Crystal record: Ag2ScGaSSe3 (P1)

Ag2ScGaSSe3 was built from Ag2In2SSe3 (C2; itself a constructed crystal) by replacing 50% of the In by Ga in an ordered pattern, then replacing In by Sc.

Structure relaxed by r2SCAN in our DFT code. Relaxed separately: the hybrid HSE06 (our DFT code) and PBEsol (our DFT code).

Computing times, on virtual CPUs of a shared AMD EPYC server
Method | k-points | One run
r2SCAN (our DFT code) | 5×5×5 | 2.4 min on 1 CPU
PBEsol (our DFT code) | 5×5×5 | 90 s on 1 CPU
r2SCAN-L (VASP) | 5×5×5 | not given
r2SCAN+D3(BJ)-ATM+SOC (our DFT code) | 5×5×5 | 2.5 min on 2 CPUs
r2SCANh (our DFT code) | 3×3×3 | 80 s on 2 CPUs
HSE06 (our DFT code) | 3×3×3 | 1.7 min on 1 CPU
One run is the wall time to compute the 8-atom cell from scratch, at fixed geometry with those k-points, plus any analysis of its bands, orbitals and charges, which differs between methods. Semilocal runs correct the energies, forces and stresses of r2SCANh (our DFT code) and HSE06 (our DFT code) for a coarse k-mesh, and a single run's time leaves them out.

The formation energy's elemental references include the S8 molecule. The HSE06 k-mesh is coarse, which can put its gap about 0.05 eV off.

The crystal is triclinic (P1). Its primitive cell in JSON:
{"lattice_angstrom": [[6.4739, -2.9713, -0.0252], [6.4694, 2.9625, -0.01], [-2.6966, 0.0151, 5.2806]], "species": ["S", "Se", "Se", "Se", "Ag", "Ag", "Ga", "Sc"], "fractional": [[0.7306, 0.2861, 0.4937], [0.2814, 0.7214, 0.0189], [0.9944, 0.4902, 0.2603], [0.5206, 0.9739, 0.7252], [0.1224, 0.1074, 0.849], [0.8745, 0.8873, 0.1559], [0.637, 0.6137, 0.377], [0.394, 0.3649, 0.62]]}

At 0 K, r2SCAN finds no imaginary vibration at the zone centre, though PBEsol finds a vibration that is very soft or unstable.

Property | r2SCAN | HSE06 | PBEsol
Band gap (eV) | 1.84 | 2.49 | 1.38
Formation energy (eV/atom) | −0.872 | −0.890 | −0.700
Volume per atom (Å³) | 25.31 | 25.62 | 24.48
Bulk modulus (GPa) | n/a | n/a | 56
Harmonic-mean electron mass (m_e) | 0.864 | 0.329 | n/a
Harmonic-mean hole mass (m_e) | n/a | n/a | 0.83

In r2SCAN the gap is indirect; the valence edge is mainly Se p and Ag d; the conduction edge is mainly Sc d.